Relaxed structures from a DFT study of a Si dangling bond (backed by three N) near the interface of Si3N4 on the polar faces of Al0.25Ga0.75N

They can include metastable forms and reference structures, such as a clean host or a free molecule. Learned potentials proposed many of the starting structures, and made any amorphous part.

A reaction's end (Al20Ga55H22N146Si50, net moment 1 μB), relaxed in r2SCAN:
293
Lattice="11.4786 0 0 -0.4415 11.4701 0 -0.3003 -0.2072 23.7841" pbc="T T T"
N 10.202 1.194 0.459
N 0.056 6.626 0.542
N 9.179 4.4 0.683
N 6.998 1.973 0.773
N 3.838 2.71 0.831
N 0.758 3.52 0.836
N 6.102 5.022 0.768
N 2.137 8.892 0.834
N 10.578 9.673 0.82
N 4.312 11.073 0.766
N 1.645 0.411 0.938
N 3.113 5.8 0.943
N 5.259 8.035 0.903
N 8.328 7.351 0.954
N 7.487 10.407 0.987
Ga 8.748 2.491 1.237
Al 0.413 1.675 1.343
Ga 10.161 7.849 1.335
Al 9.265 10.961 1.307
Ga 6.551 0.263 1.401
Ga 3.368 0.89 1.432
Ga 5.695 3.181 1.392
Ga 10.958 4.869 1.398
Al 4.775 6.262 1.448
Ga 1.803 7.043 1.371
Al 0.853 10.183 1.409
Ga 2.587 4.094 1.454
Ga 7.844 5.552 1.468
Ga 7.002 8.62 1.54
Ga 3.914 9.324 1.486
N 8.798 2.509 3.246
N 9.237 10.933 3.225
N 0.365 1.75 3.261
N 10.971 4.841 3.31
N 10.114 7.839 3.295
N 0.871 10.072 3.319
N 6.538 0.198 3.353
N 3.499 0.95 3.377
N 5.669 3.315 3.351
N 2.583 4.052 3.401
N 7.832 5.535 3.384
N 4.834 6.323 3.369
N 1.745 7.108 3.368
N 6.957 8.608 3.447
N 3.907 9.315 3.412
Ga 1.692 0.442 3.914
Ga 10.106 1.237 3.936
Ga 7.004 2.005 3.922
Al 3.05 5.825 3.921
Ga 10.557 9.646 3.927
Ga 3.91 2.749 3.983
Ga 0.812 3.513 3.961
Ga 9.212 4.277 3.954
Al 6.092 5.049 3.976
Ga -0.023 6.604 3.991
Ga 8.342 7.337 3.975
Al 5.225 8.073 4.009
Al 2.146 8.852 3.991
Ga 7.464 10.43 3.962
Ga 4.355 11.139 4.024
N 3.004 5.841 5.847
N 1.699 0.458 5.886
N 10.103 1.224 5.888
N 6.993 1.953 5.894
N 3.901 2.747 5.925
N 0.78 3.541 5.916
N 9.259 4.295 5.902
N 6.11 5.038 5.859
N -0.024 6.555 5.941
N 8.342 7.357 5.911
N 5.197 8.127 5.888
N 2.171 8.85 5.893
N 10.542 9.65 5.878
N 7.428 10.453 5.914
N 4.376 11.127 5.977
Al 6.553 0.21 6.526
Ga 8.766 2.495 6.51
Ga 5.674 3.254 6.531
Ga 2.575 4.048 6.519
Al 10.989 4.799 6.521
Ga 7.879 5.554 6.494
Ga 4.779 6.317 6.516
Al 1.727 7.093 6.489
Ga 10.12 7.871 6.529
Ga 6.983 8.641 6.5
Al 3.899 9.364 6.519
Ga 0.838 10.143 6.546
Ga 9.217 10.914 6.538
Ga 3.459 0.961 6.557
Ga 0.39 1.735 6.555
N 6.54 0.215 8.43
N 10.996 4.79 8.416
N 7.83 5.553 8.429
N 1.73 7.096 8.378
N 6.948 8.625 8.444
N 3.925 9.329 8.408
N 3.425 1.001 8.52
N 0.421 1.7 8.526
N 8.761 2.501 8.451
N 5.634 3.283 8.488
N 2.614 4.006 8.48
N 4.831 6.315 8.474
N 10.11 7.911 8.47
N 0.85 10.191 8.518
N 9.216 10.914 8.49
Ga 9.203 4.311 9.026
Al 6.11 5.032 9.047
Ga -0.035 6.602 9.024
Ga 8.318 7.359 9.011
Al 5.225 8.091 9.025
Ga 10.091 1.235 9.107
Ga 6.984 1.998 9.089
Al 3.901 2.756 9.1
Ga 0.845 3.516 9.131
Ga 3.023 5.814 9.087
Ga 2.157 8.858 9.11
Ga 7.431 10.408 9.08
Ga 4.312 11.134 9.06
Al 1.721 0.453 9.166
Ga 10.563 9.693 9.187
N 9.195 4.316 10.949
N 6.129 5.004 10.94
N -0.016 6.644 10.946
N 8.344 7.384 10.919
N 5.21 8.09 10.912
N 3.902 2.767 10.999
N 2.964 5.843 11.033
N 7.431 10.414 11.041
N 4.262 11.052 11
N 1.688 0.456 11.091
N 10.069 1.298 11.051
N 7.04 1.984 11.06
N 0.818 3.497 11.13
N 2.179 8.809 11.078
N 10.559 9.757 11.206
Ga 10.967 4.869 11.526
Ga 4.783 6.275 11.55
Ga 6.464 0.171 11.582
Al 8.787 2.582 11.577
Ga 5.67 3.233 11.627
Ga 7.861 5.623 11.579
Ga 10.099 7.903 11.599
Ga 6.983 8.599 11.558
Al 3.928 9.271 11.602
Ga 3.476 0.971 11.707
Al 0.353 1.708 11.653
Al 1.67 7.073 11.674
Ga 2.602 4.06 11.78
Ga 9.131 11.028 11.753
Ga 0.942 10.12 11.868
H 0.229 1.509 13.23
H 3.721 1.131 13.286
N 6.086 0.019 13.412
N 8.943 2.951 13.383
N 5.001 6.117 13.447
N 6.975 8.287 13.445
N 10.791 5.208 13.452
N 8.071 5.776 13.494
N 1.391 7.157 13.545
N 9.989 7.823 13.491
N 4.051 8.701 13.551
N 5.566 3.152 13.722
N 2.941 4.286 13.655
N 9.016 0.004 13.798
N 1.562 9.837 13.818
H 6.538 3.404 13.942
H -0.021 4.54 13.872
Si 9.146 4.572 13.932
H 4.256 9.635 13.946
Si 8.392 7.421 14.002
Si 5.482 7.625 14.035
Si -0.217 6.849 14.115
Si 4.544 4.666 14.206
H 0.438 2.652 14.295
Si 2.376 8.351 14.313
Si 5.593 1.353 14.438
H 9.311 10.976 14.353
Si 6.948 11.197 14.473
Si 8.833 1.73 14.563
N 0.542 3.393 15.002
N 7.251 1.396 15.135
Si 2.161 3.91 15.119
Si 0.879 10.604 15.115
N 1.51 0.807 15.38
N 10.654 10.647 15.543
N 9.197 4.327 15.6
N 3.355 2.747 15.704
N 5.68 7.664 15.746
N 8.46 7.867 15.708
N 4.646 0.474 15.76
N 10.085 1.841 15.771
N 6.575 10.189 15.772
N 4.694 4.847 15.938
N -0.388 6.806 15.868
Si 10.609 3.462 16.028
N 2.799 8.053 16.003
Si -0.115 0.809 16.142
Si 3.01 1.185 16.138
H 9.04 5.122 16.204
N 1.935 5.264 16.249
Si 7.027 8.602 16.275
Si 9.799 7.594 16.75
Si 4.364 7.938 16.741
Si 4.525 3.356 16.831
N 1.269 10.022 16.755
Si 5.257 10.875 16.765
H 6.414 2.081 16.915
Si 0.483 5.762 17.012
Si 3.431 5.406 17.05
Si -0.38 10.2 17.166
N 4.235 9.586 17.379
N 11.065 4.213 17.469
Si 2.5 9.17 17.452
N 5.687 2.381 17.571
H 6.823 6.02 17.617
N 2.588 1.358 17.788
N 10.28 8.921 17.809
N -0.157 0.32 17.868
N 9.401 6.436 17.934
N 4.051 6.712 17.947
N 6.843 0.139 18.015
N 7.067 8.793 17.983
N 3.482 4.014 18.05
H 2.033 0.62 18.194
H 8.736 2.144 18.507
N 0.584 6.754 18.454
Si 7.915 5.992 18.602
Si 7.362 10.377 18.712
Si 2.659 2.742 18.788
Si 10.051 3.893 18.907
Si 5.906 1.293 18.997
N 9.632 2.211 18.984
N 8.344 4.437 19.183
Si 10.54 6.522 19.247
N 2.1 8.854 19.189
Si 10.35 0.689 19.281
N 8.96 10.678 19.373
Si 6.482 8.144 19.533
Si 10.081 9.282 19.519
Si 4.266 6.289 19.671
N 4.966 -0.049 19.798
N 1.284 3.031 19.819
Si 1.593 7.273 19.793
N 10.918 4.979 19.937
N 3.795 2.316 19.982
N 5.415 4.914 20.017
N 7.477 6.88 20.023
N 2.558 5.868 20.122
N 4.883 7.943 20.114
N 6.618 9.776 20.148
N 6.389 2.49 20.221
N 9.85 7.762 20.206
Si 7.103 4.061 20.286
N 2.131 0.32 20.362
Si 1.704 10.065 20.434
Si 1.116 4.659 20.464
N -0.043 9.886 20.455
Si 3.763 0.752 20.643
Si 4.886 3.38 20.608
Si 4.765 9.746 20.637
Si 1.12 1.601 20.905
N 10.98 0.941 20.998
H -0.401 10.699 20.973
N 0.699 7.374 21.412
Si 8.598 7.35 21.371
H 0.143 8.229 21.369
N 3.133 9.88 21.527
Si 7.229 10.225 21.718
N 8.333 0.384 21.976
N 7.35 4.329 22.029
N 8.329 8.938 22.108
N 0.79 4.834 22.182
N 9.568 6.024 22.225
N 5.531 10.174 22.24
N 4.065 0.944 22.323
H 7.541 0.941 22.322
N 4.511 3.642 22.27
H 7.311 7.193 22.337
Si 9.808 1.287 22.365
N 1.667 2.296 22.393
N 10.117 3.051 22.38
H 5.422 6.126 22.395
Si -0.157 6.242 22.498
Si 8.963 4.415 22.691
Si 5.765 4.749 22.797
Si 4.041 10.833 22.801
Si 3.422 2.414 22.894
Si 0.379 3.359 22.896
H 1.908 8.665 23.596
H 10.233 9.447 23.58
H 7.936 7.178 23.716
H 4.986 7.877 23.666
H 7.038 10.065 23.781

A reaction's end (Al20Ga55H22N146Si50, net moment 1 μB), relaxed in HSE06:
293
Lattice="11.4786 0 0 -0.4415 11.4701 0 -0.3003 -0.2072 23.7841" pbc="T T T"
H 7.306 10.308 0.019
N 10.2 1.203 0.471
N 0.043 6.634 0.529
N 9.177 4.411 0.674
N 6.993 1.981 0.797
N 3.831 2.713 0.831
N 0.754 3.525 0.833
N 6.091 5.035 0.761
N 10.566 9.684 0.827
N 4.307 11.074 0.767
N 8.312 7.376 0.92
N 5.257 8.043 0.931
N 2.125 8.902 0.853
N 1.638 0.417 0.957
N 3.101 5.805 0.977
N 7.476 10.422 1.006
Ga 8.745 2.501 1.24
Ga 10.145 7.86 1.332
Al 9.255 10.972 1.319
Ga 6.541 0.274 1.418
Ga 3.365 0.891 1.436
Al 0.408 1.681 1.353
Ga 5.687 3.191 1.391
Ga 10.955 4.874 1.391
Ga 7.838 5.577 1.437
Ga 1.787 7.053 1.38
Al 0.841 10.191 1.426
Ga 2.58 4.092 1.461
Al 4.768 6.27 1.46
Ga 3.906 9.328 1.497
Ga 6.997 8.633 1.551
N 8.794 2.516 3.249
N 9.23 10.939 3.235
N 0.359 1.758 3.27
N 10.966 4.848 3.305
N 10.105 7.842 3.293
N 0.863 10.077 3.332
N 6.529 0.205 3.367
N 3.496 0.954 3.382
N 5.663 3.321 3.353
N 2.576 4.053 3.406
N 7.828 5.548 3.363
N 4.829 6.328 3.379
N 1.734 7.113 3.374
N 3.9 9.321 3.422
N 6.954 8.615 3.458
Ga 1.688 0.448 3.916
Ga 10.1 1.244 3.939
Ga 7 2.013 3.923
Ga 9.204 4.287 3.947
Al 3.043 5.828 3.919
Ga 10.548 9.648 3.931
Ga 3.905 2.754 3.988
Ga 0.804 3.521 3.964
Al 6.091 5.055 3.973
Ga -0.032 6.608 3.993
Ga 8.334 7.341 3.978
Al 5.219 8.079 4.015
Al 2.141 8.855 3.998
Ga 7.456 10.437 3.97
Ga 4.348 11.143 4.034
N 3 5.842 5.847
N 1.696 0.461 5.89
N 10.099 1.227 5.892
N 6.989 1.957 5.897
N 3.897 2.749 5.929
N 0.775 3.544 5.918
N 9.254 4.299 5.898
N 6.11 5.041 5.858
N -0.031 6.558 5.942
N 8.337 7.359 5.914
N 5.194 8.128 5.894
N 2.166 8.852 5.899
N 10.537 9.65 5.882
N 7.425 10.455 5.921
N 4.37 11.129 5.984
Al 6.549 0.213 6.53
Ga 8.763 2.498 6.51
Ga 5.67 3.257 6.531
Ga 2.57 4.051 6.519
Al 10.984 4.801 6.522
Ga 7.875 5.556 6.496
Ga 4.775 6.319 6.513
Al 1.724 7.093 6.489
Ga 10.115 7.873 6.533
Ga 6.978 8.644 6.503
Al 3.896 9.364 6.522
Ga 0.833 10.146 6.546
Ga 9.212 10.916 6.542
Ga 3.454 0.963 6.562
Ga 0.386 1.737 6.555
N 6.538 0.215 8.434
N 10.992 4.788 8.417
N 7.828 5.551 8.431
N 1.727 7.093 8.379
N 6.947 8.625 8.447
N 3.923 9.328 8.412
N 3.424 0.999 8.524
N 0.418 1.699 8.525
N 8.758 2.5 8.452
N 5.632 3.282 8.488
N 2.612 4.006 8.48
N 4.827 6.313 8.472
N 10.106 7.909 8.474
N 0.847 10.189 8.518
N 9.212 10.913 8.493
Ga 9.199 4.308 9.026
Al 6.107 5.031 9.049
Ga -0.038 6.601 9.023
Ga 8.314 7.358 9.014
Al 5.223 8.088 9.026
Ga 10.088 1.234 9.106
Ga 6.981 1.998 9.089
Al 3.898 2.757 9.1
Ga 0.844 3.514 9.128
Ga 3.022 5.813 9.088
Ga 2.155 8.855 9.107
Ga 7.427 10.407 9.083
Ga 4.311 11.132 9.062
Al 1.718 0.452 9.165
Ga 10.56 9.692 9.188
N 9.195 4.311 10.95
N 6.127 4.998 10.942
N -0.019 6.64 10.947
N 8.341 7.379 10.922
N 5.21 8.083 10.914
N 10.068 1.294 11.049
N 3.902 2.764 11
N 2.964 5.84 11.035
N 7.43 10.409 11.046
N 4.265 11.045 11.002
N 1.686 0.45 11.087
N 7.037 1.979 11.059
N 0.819 3.495 11.125
N 2.177 8.805 11.074
N 10.556 9.753 11.207
Ga 10.967 4.863 11.523
Ga 6.464 0.166 11.59
Al 0.353 1.707 11.643
Al 8.786 2.577 11.574
Ga 5.668 3.227 11.626
Ga 7.86 5.617 11.578
Ga 4.782 6.269 11.555
Ga 10.096 7.898 11.6
Ga 6.982 8.593 11.561
Al 3.925 9.262 11.598
Ga 3.475 0.965 11.701
Al 1.667 7.07 11.673
Ga 2.603 4.056 11.779
Ga 9.13 11.026 11.751
Ga 0.942 10.115 11.863
H 0.236 1.508 13.222
H 3.709 1.121 13.284
N 6.095 0.024 13.423
N 8.941 2.944 13.38
N 10.794 5.197 13.45
N 6.973 8.273 13.448
N 8.074 5.765 13.492
N 5.007 6.101 13.452
N 1.385 7.155 13.545
N 9.984 7.81 13.491
N 4.052 8.685 13.551
N 5.569 3.138 13.73
N 2.946 4.279 13.657
N 9.018 0.004 13.805
N 1.57 9.831 13.811
H 6.539 3.393 13.944
H -0.02 4.533 13.873
Si 9.15 4.564 13.925
H 4.258 9.618 13.942
Si 8.388 7.407 14.003
Si 5.483 7.612 14.038
Si -0.222 6.838 14.11
Si 4.546 4.652 14.213
H 0.45 2.651 14.303
Si 2.377 8.346 14.311
H 9.316 10.983 14.357
Si 5.609 1.354 14.451
Si 6.954 11.195 14.486
Si 8.841 1.726 14.564
N 0.554 3.391 15.006
N 7.262 1.391 15.148
Si 2.172 3.908 15.123
Si 0.896 10.606 15.106
N 1.527 0.807 15.377
N 10.672 10.656 15.526
N 9.202 4.316 15.592
N 3.367 2.747 15.705
N 5.682 7.657 15.75
N 8.456 7.855 15.709
N 4.659 0.479 15.767
N 10.1 1.84 15.762
N 6.583 10.182 15.784
N 4.695 4.84 15.945
N -0.395 6.788 15.861
Si 10.615 3.46 16.021
N 2.803 8.048 16.003
Si -0.096 0.812 16.131
Si 3.024 1.186 16.141
H 9.038 5.106 16.2
N 1.94 5.255 16.255
Si 7.028 8.592 16.285
Si 9.798 7.583 16.743
Si 4.368 7.934 16.743
N 1.278 10.023 16.744
Si 4.53 3.35 16.838
Si 5.265 10.871 16.772
H 6.411 2.06 16.921
Si 0.482 5.753 17.001
Si 3.434 5.399 17.056
Si -0.372 10.202 17.145
Si 2.504 9.165 17.439
N 4.236 9.582 17.371
N 11.061 4.217 17.463
N 5.687 2.366 17.575
H 6.799 6.055 17.696
N 2.589 1.363 17.785
N 10.29 8.918 17.781
N -0.148 0.317 17.855
N 9.393 6.433 17.938
N 4.05 6.708 17.95
N 6.838 0.127 18.027
N 7.076 8.775 18.001
N 3.498 4.011 18.061
H 2.027 0.629 18.187
N 0.589 6.753 18.43
H 8.745 2.145 18.512
Si 7.923 5.998 18.647
Si 7.362 10.367 18.724
Si 2.673 2.736 18.795
Si 10.056 3.895 18.9
Si 5.898 1.288 19.003
N 9.646 2.214 18.973
N 8.349 4.434 19.192
Si 10.558 6.518 19.223
N 2.103 8.848 19.176
Si 10.361 0.689 19.27
N 8.971 10.679 19.347
Si 10.1 9.302 19.48
Si 6.497 8.131 19.563
Si 4.264 6.289 19.671
N 4.977 -0.056 19.805
N 1.298 3.036 19.821
Si 1.59 7.268 19.773
N 10.925 4.983 19.927
N 3.811 2.299 19.979
N 5.416 4.922 20.055
N 2.548 5.861 20.102
N 7.491 6.866 20.097
N 4.889 7.938 20.11
N 6.39 2.492 20.218
N 9.885 7.781 20.163
N 6.637 9.76 20.165
Si 7.107 4.055 20.293
N 2.134 0.324 20.353
N -0.032 9.894 20.428
Si 1.713 10.067 20.414
Si 1.12 4.664 20.459
Si 4.889 3.372 20.616
Si 4.784 9.752 20.642
Si 3.767 0.734 20.651
Si 1.125 1.604 20.901
H -0.389 10.705 20.945
N 10.986 0.939 20.993
Si 8.684 7.378 21.316
H 0.134 8.222 21.332
N 0.681 7.363 21.383
N 3.139 9.899 21.506
Si 7.259 10.096 21.763
N 8.374 0.279 22.019
N 7.356 4.312 22.027
N 0.773 4.833 22.177
N 9.542 6.032 22.209
N 8.195 8.746 22.173
N 5.528 10.154 22.247
H 7.57 0.826 22.343
N 4.062 0.94 22.33
N 4.502 3.637 22.272
H 3.459 7.477 22.313
Si 9.812 1.256 22.374
N 1.664 2.297 22.392
N 10.114 3.035 22.381
Si -0.172 6.242 22.486
Si 8.963 4.405 22.684
H 3.316 6.834 22.666
Si 5.761 4.763 22.777
Si 4.05 10.828 22.8
Si 3.413 2.407 22.896
Si 0.37 3.352 22.893
H 1.893 8.68 23.617
H 10.22 9.46 23.59
H 7.952 7.33 23.695
H 4.983 7.873 23.696

A reaction's end (Al20Ga55H22N146Si50, net moment 1 μB), relaxed in HSE06:
293
Lattice="11.4786 0 0 -0.4415 11.4701 0 -0.3003 -0.2072 23.7841" pbc="T T T"
H 7.297 10.318 0.016
N 10.199 1.204 0.469
N 0.041 6.635 0.528
N 9.176 4.412 0.672
N 6.992 1.983 0.797
N 3.833 2.717 0.826
N 0.752 3.525 0.83
N 6.091 5.03 0.759
N 2.124 8.905 0.846
N 10.564 9.685 0.824
N 4.306 11.078 0.765
N 8.308 7.376 0.915
N 5.25 8.047 0.92
N 1.637 0.42 0.953
N 3.097 5.807 0.978
N 7.473 10.425 1.003
Ga 8.745 2.501 1.238
Ga 10.142 7.861 1.329
Al 9.253 10.973 1.315
Ga 6.539 0.277 1.418
Ga 3.365 0.895 1.43
Al 0.405 1.681 1.351
Ga 5.688 3.195 1.392
Ga 10.953 4.875 1.388
Ga 7.836 5.577 1.437
Al 4.769 6.274 1.45
Ga 1.783 7.06 1.375
Al 0.839 10.194 1.42
Ga 2.576 4.087 1.456
Ga 6.992 8.636 1.542
Ga 3.903 9.332 1.493
N 8.793 2.518 3.248
N 9.229 10.94 3.232
N 0.358 1.759 3.268
N 10.965 4.849 3.302
N 10.104 7.843 3.289
N 0.862 10.079 3.327
N 6.528 0.207 3.366
N 3.495 0.957 3.377
N 5.662 3.324 3.351
N 2.576 4.055 3.401
N 7.827 5.549 3.361
N 4.827 6.33 3.371
N 1.733 7.115 3.369
N 3.898 9.324 3.418
N 6.951 8.616 3.45
Ga 1.688 0.45 3.912
Ga 10.099 1.245 3.937
Ga 6.999 2.015 3.922
Ga 9.203 4.289 3.945
Al 3.042 5.831 3.916
Ga 10.547 9.649 3.928
Ga 3.905 2.756 3.985
Ga 0.802 3.523 3.961
Al 6.09 5.057 3.97
Ga -0.033 6.609 3.989
Ga 8.332 7.343 3.974
Al 5.217 8.081 4.01
Al 2.14 8.857 3.995
Ga 7.455 10.437 3.966
Ga 4.346 11.146 4.031
N 3 5.844 5.843
N 1.695 0.462 5.886
N 10.098 1.228 5.89
N 6.989 1.959 5.895
N 3.896 2.751 5.926
N 0.775 3.545 5.915
N 9.253 4.301 5.896
N 6.108 5.043 5.855
N -0.031 6.559 5.939
N 8.336 7.361 5.91
N 5.193 8.13 5.89
N 2.165 8.853 5.895
N 10.536 9.652 5.879
N 7.423 10.456 5.918
N 4.369 11.131 5.981
Al 6.549 0.214 6.527
Ga 8.762 2.499 6.508
Ga 5.669 3.259 6.528
Ga 2.57 4.052 6.517
Al 10.983 4.802 6.519
Ga 7.874 5.558 6.494
Ga 4.774 6.32 6.511
Al 1.723 7.094 6.487
Ga 10.114 7.874 6.53
Ga 6.977 8.645 6.501
Al 3.896 9.365 6.519
Ga 0.832 10.148 6.543
Ga 9.212 10.918 6.539
Ga 3.453 0.965 6.559
Ga 0.386 1.738 6.552
N 6.538 0.216 8.432
N 8.758 2.502 8.45
N 10.992 4.79 8.415
N 7.827 5.553 8.429
N 1.727 7.095 8.377
N 6.946 8.626 8.445
N 3.923 9.329 8.409
N 3.424 1 8.521
N 0.417 1.7 8.523
N 5.632 3.284 8.486
N 2.611 4.008 8.477
N 4.827 6.315 8.47
N 10.106 7.91 8.471
N 0.846 10.19 8.516
N 9.212 10.914 8.491
Ga 9.199 4.31 9.024
Al 6.107 5.032 9.047
Ga -0.038 6.602 9.021
Ga 8.314 7.359 9.012
Al 5.223 8.089 9.024
Ga 10.088 1.235 9.104
Ga 6.981 1.999 9.087
Al 3.898 2.758 9.098
Ga 0.844 3.515 9.126
Ga 3.022 5.814 9.086
Ga 2.154 8.857 9.104
Ga 7.427 10.408 9.081
Ga 4.311 11.133 9.06
Al 1.718 0.453 9.162
Ga 10.56 9.693 9.186
N 9.195 4.312 10.948
N 6.127 4.999 10.941
N -0.019 6.641 10.945
N 8.342 7.38 10.92
N 5.211 8.084 10.912
N 10.068 1.294 11.047
N 3.902 2.764 10.998
N 2.964 5.841 11.033
N 7.43 10.41 11.044
N 4.265 11.046 11
N 1.686 0.451 11.085
N 7.037 1.98 11.058
N 0.819 3.496 11.123
N 2.177 8.806 11.072
N 10.556 9.754 11.205
Ga 10.968 4.864 11.521
Ga 6.465 0.167 11.588
Al 0.353 1.708 11.641
Al 8.786 2.578 11.573
Ga 5.668 3.228 11.624
Ga 7.86 5.618 11.577
Ga 4.782 6.27 11.554
Ga 10.096 7.898 11.599
Ga 6.982 8.594 11.56
Al 3.925 9.263 11.597
Ga 3.475 0.965 11.7
Al 1.668 7.071 11.671
Ga 9.13 11.026 11.75
Ga 2.603 4.057 11.778
Ga 0.942 10.116 11.861
H 0.237 1.507 13.22
H 3.708 1.12 13.282
N 6.096 0.025 13.422
N 8.942 2.945 13.379
N 10.795 5.198 13.448
N 6.974 8.273 13.447
N 8.075 5.766 13.491
N 5.008 6.101 13.451
N 1.386 7.156 13.543
N 9.985 7.811 13.491
N 4.052 8.686 13.55
N 5.57 3.138 13.729
N 2.947 4.279 13.655
N 9.02 0.005 13.804
N 1.57 9.832 13.81
H 6.54 3.393 13.943
H -0.019 4.534 13.872
Si 9.151 4.564 13.924
H 4.259 9.618 13.941
Si 8.389 7.408 14.002
Si 5.483 7.612 14.037
Si -0.221 6.839 14.11
Si 4.547 4.651 14.212
H 0.451 2.65 14.302
Si 2.377 8.346 14.309
H 9.317 10.983 14.356
Si 5.61 1.354 14.451
Si 6.955 11.195 14.485
Si 8.842 1.727 14.563
N 0.554 3.391 15.005
N 7.263 1.391 15.147
Si 2.173 3.908 15.121
Si 0.897 10.606 15.106
N 1.528 0.807 15.377
N 10.673 10.656 15.526
N 9.203 4.317 15.591
N 3.368 2.747 15.704
N 5.683 7.657 15.749
N 8.457 7.855 15.709
N 4.66 0.478 15.766
N 10.101 1.84 15.762
N 6.585 10.182 15.783
N 4.696 4.84 15.944
N -0.393 6.789 15.861
Si 10.617 3.461 16.02
N 2.803 8.049 16.001
Si -0.095 0.812 16.131
Si 3.025 1.186 16.14
H 9.039 5.106 16.199
N 1.941 5.256 16.25
Si 7.029 8.592 16.285
Si 9.8 7.584 16.743
Si 4.368 7.934 16.742
N 1.28 10.024 16.744
Si 4.53 3.349 16.838
Si 5.266 10.871 16.772
H 6.41 2.06 16.921
Si 0.485 5.754 17
Si 3.434 5.399 17.053
Si -0.37 10.202 17.145
Si 2.505 9.165 17.44
N 4.237 9.581 17.371
N 11.063 4.218 17.462
N 5.685 2.365 17.575
H 6.805 6.056 17.693
N 2.591 1.362 17.785
N 10.293 8.918 17.782
N -0.147 0.317 17.855
N 9.396 6.434 17.938
N 4.048 6.709 17.948
N 6.84 0.126 18.027
N 7.077 8.774 18
N 3.493 4.011 18.057
H 2.031 0.627 18.187
N 0.596 6.753 18.432
H 8.743 2.147 18.521
Si 7.926 5.997 18.646
Si 7.364 10.366 18.725
Si 2.671 2.736 18.794
Si 10.059 3.896 18.9
Si 5.901 1.286 19.004
N 9.649 2.214 18.973
N 8.352 4.434 19.194
Si 10.563 6.519 19.223
N 2.106 8.849 19.178
Si 10.363 0.689 19.271
N 8.973 10.678 19.348
Si 10.103 9.303 19.481
Si 6.498 8.13 19.563
Si 4.268 6.286 19.669
N 4.978 -0.057 19.805
N 1.296 3.035 19.82
Si 1.597 7.27 19.778
N 10.928 4.984 19.927
N 3.809 2.301 19.981
N 5.42 4.912 20.025
N 2.554 5.862 20.11
N 7.493 6.865 20.096
N 4.891 7.933 20.113
N 6.393 2.49 20.218
N 9.89 7.78 20.163
N 6.638 9.758 20.165
Si 7.104 4.057 20.289
N 2.136 0.324 20.354
N -0.029 9.894 20.43
Si 1.716 10.068 20.416
Si 1.122 4.663 20.46
Si 4.892 3.374 20.608
Si 4.782 9.746 20.646
Si 3.769 0.736 20.65
Si 1.127 1.605 20.9
H -0.386 10.706 20.947
N 10.988 0.939 20.994
Si 8.687 7.378 21.315
H 0.142 8.225 21.337
N 0.686 7.365 21.387
N 3.139 9.899 21.509
Si 7.26 10.094 21.763
N 8.374 0.278 22.016
N 7.352 4.317 22.028
N 0.772 4.832 22.176
N 9.542 6.032 22.208
N 8.196 8.745 22.172
N 5.53 10.154 22.248
H 7.569 0.827 22.333
N 4.067 0.944 22.328
N 4.51 3.649 22.265
Si 9.812 1.256 22.372
N 1.667 2.301 22.389
N 10.11 3.036 22.379
H 5.497 6.144 22.384
Si -0.17 6.242 22.485
Si 8.959 4.406 22.682
Si 5.77 4.752 22.786
H 3.229 6.629 22.783
Si 4.051 10.831 22.799
Si 3.422 2.416 22.888
Si 0.368 3.352 22.89
H 1.899 8.677 23.61
H 10.217 9.461 23.586
H 7.953 7.333 23.69
H 4.966 7.882 23.683
